Relaxed structures from a DFT study of H2O adsorbed on bare monoclinic HfO2(-111)

They can include metastable forms and reference structures, such as a clean host or a free molecule. Learned potentials proposed many of the starting structures, and made any amorphous part.

A slab (H2Hf36O73), relaxed in r2SCAN+rVV10 with the first 36 atoms held:
111
Lattice="11.8704 0 0 -4.9449 11.0328 0 0 0 26" pbc="T T F"
O 7.925 3.174 5
O 2.319 6.852 5
O -3.286 10.529 5
O 10.59 0.415 5.448
O 4.985 4.093 5.448
O -0.62 7.771 5.448
O 4.385 0.5 5.553
O -1.22 4.177 5.553
O 5.045 7.855 5.553
O 8.164 0.628 5.949
Hf 9.442 2.306 5.904
O 2.559 4.306 5.949
Hf 3.837 5.984 5.904
O -3.046 7.983 5.949
Hf -1.768 9.662 5.904
O 1.771 1.988 6.135
O 8.036 5.665 6.135
O 2.431 9.343 6.135
Hf 3.791 2.556 6.16
Hf -1.815 6.234 6.16
Hf 4.451 9.911 6.16
Hf 6.25 0.095 6.445
Hf 0.579 0.316 6.425
Hf 0.645 3.773 6.445
Hf 6.844 3.994 6.425
Hf 6.91 7.45 6.445
Hf 1.239 7.671 6.425
O 5.826 2.099 6.943
O 0.221 5.776 6.943
O 6.486 9.454 6.943
O -0.571 2.208 7.154
O 5.695 5.886 7.154
O 0.089 9.564 7.154
O 8.513 3.061 7.492
O 2.908 6.738 7.492
O -2.697 10.416 7.492
O 3.732 2.887 8.131
O -1.876 6.557 8.126
O 4.392 10.23 8.136
O 6.636 0.171 8.501
O 1.027 3.845 8.497
O 7.289 7.539 8.494
O 0.23 0.262 8.729
O 6.493 3.938 8.731
O 0.888 7.619 8.727
Hf 5.484 2.023 9.03
Hf -0.109 5.701 9.041
Hf 6.141 9.373 9.035
O 4.221 0.429 9.219
O 4.874 7.783 9.232
Hf -0.291 2.228 9.274
O -1.379 4.104 9.251
Hf 5.984 5.915 9.272
Hf 0.374 9.587 9.276
O 9.627 1.662 9.539
Hf 8.537 3.531 9.494
Hf 2.924 7.193 9.518
Hf -2.671 10.891 9.491
O 4.048 5.345 9.569
O -1.579 9.041 9.551
Hf 8.37 0.067 9.748
Hf 2.762 3.772 9.747
Hf -2.841 7.44 9.733
O 8.035 5.512 10.039
O 1.765 1.84 10.059
O 2.423 9.175 10.064
O 7.22 1.911 10.281
O 1.623 5.593 10.27
O -3.991 9.28 10.283
O 4.523 2.895 10.633
O -1.086 6.64 10.6
O 5.194 10.264 10.65
O -0.311 2.547 11.307
O 6.019 6.383 11.281
O 0.379 10.009 11.301
O 8.825 3.551 11.613
O -2.405 10.938 11.622
O 3.184 7.209 11.664
O 2.425 3.666 11.831
O -3.174 7.352 11.83
O 3.082 11.013 11.838
Hf 1.432 1.752 12.316
Hf 7.607 1.982 12.332
Hf -3.603 9.361 12.339
Hf 7.672 5.457 12.355
Hf 1.985 5.641 12.437
Hf 2.061 9.098 12.364
O -0.023 5.09 12.49
Hf 4.482 3.213 12.597
Hf -1.151 6.87 12.579
Hf 5.126 10.566 12.624
O 6.505 3.771 12.651
O 0.861 7.419 12.742
O 0.236 0.117 12.753
O 5.694 1.451 12.814
Hf -1.232 3.465 12.819
O 6.352 8.822 12.8
Hf 5.078 7.131 12.859
Hf -0.53 10.802 12.883
O 9.469 1.588 13.239
O 3.987 5.238 13.178
O -1.75 8.97 13.226
O 3.265 1.685 13.338
O -2.341 5.346 13.343
O 3.931 9.027 13.327
O 0.392 2.742 13.788
O 6.612 6.292 13.776
O 0.991 9.951 13.785
H 1.111 3.894 14.296
O 1.636 4.805 14.459
H 2.44 4.615 14.952

A slab (H2Hf36O73), relaxed in r2SCAN+rVV10 with the first 36 atoms held:
111
Lattice="11.8704 0 0 -4.9449 11.0328 0 0 0 26" pbc="T T F"
O 7.925 3.174 5
O 2.319 6.852 5
O -3.286 10.529 5
O 10.59 0.415 5.448
O 4.985 4.093 5.448
O -0.62 7.771 5.448
O 4.385 0.5 5.553
O -1.22 4.177 5.553
O 5.045 7.855 5.553
O 8.164 0.628 5.949
Hf 9.442 2.306 5.904
O 2.559 4.306 5.949
Hf 3.837 5.984 5.904
O -3.046 7.983 5.949
Hf -1.768 9.662 5.904
O 1.771 1.988 6.135
O 8.036 5.665 6.135
O 2.431 9.343 6.135
Hf 3.791 2.556 6.16
Hf -1.815 6.234 6.16
Hf 4.451 9.911 6.16
Hf 6.25 0.095 6.445
Hf 0.579 0.316 6.425
Hf 0.645 3.773 6.445
Hf 6.844 3.994 6.425
Hf 6.91 7.45 6.445
Hf 1.239 7.671 6.425
O 5.826 2.099 6.943
O 0.221 5.776 6.943
O 6.486 9.454 6.943
O -0.571 2.208 7.154
O 5.695 5.886 7.154
O 0.089 9.564 7.154
O 8.513 3.061 7.492
O 2.908 6.738 7.492
O -2.697 10.416 7.492
O 3.726 2.912 8.141
O -1.872 6.566 8.129
O 4.412 10.269 8.122
O 6.635 0.18 8.491
O 1.05 3.855 8.508
O 7.295 7.532 8.493
O 0.249 0.286 8.746
O 6.491 3.949 8.728
O 0.879 7.607 8.745
Hf 5.473 2.035 9.038
Hf -0.11 5.689 9.036
Hf 6.149 9.381 9.026
O 4.211 0.423 9.171
O -1.394 4.108 9.166
O 4.868 7.798 9.175
Hf -0.271 2.261 9.28
Hf 5.969 5.924 9.277
Hf 0.372 9.595 9.265
Hf 8.54 3.548 9.492
Hf 2.928 7.214 9.494
Hf -2.663 10.902 9.504
O 9.666 1.677 9.598
O 4.037 5.359 9.576
O -1.571 9.016 9.575
Hf 8.376 0.087 9.712
Hf -2.844 7.427 9.729
Hf 2.813 3.755 9.818
O 2.428 9.203 10.012
O 1.779 1.864 10.126
O 7.995 5.518 10.065
O 7.239 1.923 10.251
O 1.607 5.577 10.307
O -4.003 9.265 10.269
O 4.516 2.845 10.644
O -1.139 6.517 10.644
O 5.182 10.234 10.639
O -0.214 2.825 11.284
O 5.958 6.438 11.291
O 0.409 10.087 11.266
O 8.865 3.567 11.597
O 3.227 7.269 11.595
O -2.368 10.864 11.584
O 8.042 0.013 11.798
O -3.217 7.367 11.834
O 2.603 3.803 12.031
Hf 7.645 1.998 12.292
Hf 7.601 5.461 12.334
Hf 2.077 9.156 12.307
Hf -3.609 9.372 12.31
Hf 1.413 1.811 12.373
Hf 1.9 5.78 12.38
O 6.511 3.736 12.528
O 0.79 7.524 12.47
O 0.231 0.157 12.576
Hf -1.215 6.91 12.605
Hf 5.128 10.638 12.594
O 5.761 1.353 12.847
Hf 4.544 2.977 12.755
Hf -1.205 3.505 12.867
O 0.04 5.208 12.918
Hf 5.036 7.298 12.874
O 6.367 8.888 12.909
Hf -0.549 10.722 12.883
O 9.497 1.614 13.205
O -1.764 8.934 13.241
O 3.252 1.49 13.337
O 9.459 5.366 13.32
O 3.929 9.128 13.299
O 0.316 2.623 13.774
O 3.425 6.094 13.775
O 6.439 6.209 13.77
O 0.989 9.869 13.77
H 3.759 5.298 14.293
O 4.6 3.978 14.5
H 5.41 4.485 14.666

A slab (H2Hf36O73), relaxed in r2SCAN+rVV10 with the first 36 atoms held:
111
Lattice="11.8704 0 0 -4.9449 11.0328 0 0 0 26" pbc="T T F"
O 7.925 3.174 5
O 2.319 6.852 5
O -3.286 10.529 5
O 10.59 0.415 5.448
O 4.985 4.093 5.448
O -0.62 7.771 5.448
O 4.385 0.5 5.553
O -1.22 4.177 5.553
O 5.045 7.855 5.553
O 8.164 0.628 5.949
Hf 9.442 2.306 5.904
O 2.559 4.306 5.949
Hf 3.837 5.984 5.904
O -3.046 7.983 5.949
Hf -1.768 9.662 5.904
O 1.771 1.988 6.135
O 8.036 5.665 6.135
O 2.431 9.343 6.135
Hf 3.791 2.556 6.16
Hf -1.815 6.234 6.16
Hf 4.451 9.911 6.16
Hf 6.25 0.095 6.445
Hf 0.579 0.316 6.425
Hf 0.645 3.773 6.445
Hf 6.844 3.994 6.425
Hf 6.91 7.45 6.445
Hf 1.239 7.671 6.425
O 5.826 2.099 6.943
O 0.221 5.776 6.943
O 6.486 9.454 6.943
O -0.571 2.208 7.154
O 5.695 5.886 7.154
O 0.089 9.564 7.154
O 8.513 3.061 7.492
O 2.908 6.738 7.492
O -2.697 10.416 7.492
O 3.738 2.91 8.133
O -1.87 6.582 8.139
O 4.408 10.282 8.113
O 6.636 0.191 8.491
O 1.036 3.857 8.501
O 7.306 7.535 8.496
O 0.226 0.275 8.73
O 6.498 3.956 8.725
O 0.886 7.618 8.736
Hf 5.481 2.028 9.028
Hf -0.125 5.709 9.032
Hf 6.165 9.376 9.034
O 4.87 7.78 9.133
O 4.213 0.436 9.171
O -1.392 4.106 9.177
Hf -0.28 2.244 9.303
Hf 5.978 5.932 9.269
Hf 0.374 9.605 9.269
Hf 8.539 3.559 9.486
Hf 2.941 7.225 9.494
Hf -2.681 10.881 9.49
O 9.664 1.675 9.639
O 4.045 5.353 9.604
O -1.55 9.029 9.584
Hf 8.368 0.08 9.712
Hf 2.764 3.762 9.75
Hf -2.846 7.465 9.772
O 2.418 9.201 10.028
O 1.78 1.837 10.063
O 8.025 5.532 10.064
O 7.229 1.95 10.267
O 1.617 5.594 10.286
O -3.974 9.285 10.267
O 4.522 2.887 10.642
O 5.066 10.118 10.592
O -1.093 6.552 10.661
O -0.168 2.876 11.298
O 6.029 6.506 11.263
O 0.449 10.143 11.266
O 8.879 3.603 11.604
O 3.236 7.261 11.607
O -2.305 10.958 11.582
O 8.057 0.047 11.822
O 2.435 3.665 11.857
O -3.162 7.434 11.872
O 0.083 0.247 12.018
Hf 1.519 1.67 12.288
Hf 7.631 2.036 12.31
Hf 7.678 5.545 12.34
Hf 2.018 5.682 12.328
Hf 2.1 9.152 12.322
Hf -3.575 9.476 12.437
Hf 5.139 10.626 12.517
Hf 4.502 3.268 12.6
O 6.519 3.848 12.567
Hf -1.114 6.948 12.618
O 0.903 7.476 12.592
Hf -1.242 3.547 12.787
O 5.761 1.523 12.875
O 0.133 5.143 12.944
Hf 5.08 7.228 12.852
O 6.37 8.943 12.868
Hf -0.479 10.847 12.869
O 9.524 1.67 13.214
O 3.896 5.311 13.203
O -1.602 8.951 13.176
O 3.354 1.722 13.305
O -2.325 5.385 13.3
O 3.938 9.06 13.293
O 6.594 6.346 13.764
O 1.04 9.973 13.763
O 0.312 2.526 13.867
O -3.504 10.913 14.006
H 0.162 1.822 14.508
H -2.887 10.863 14.742
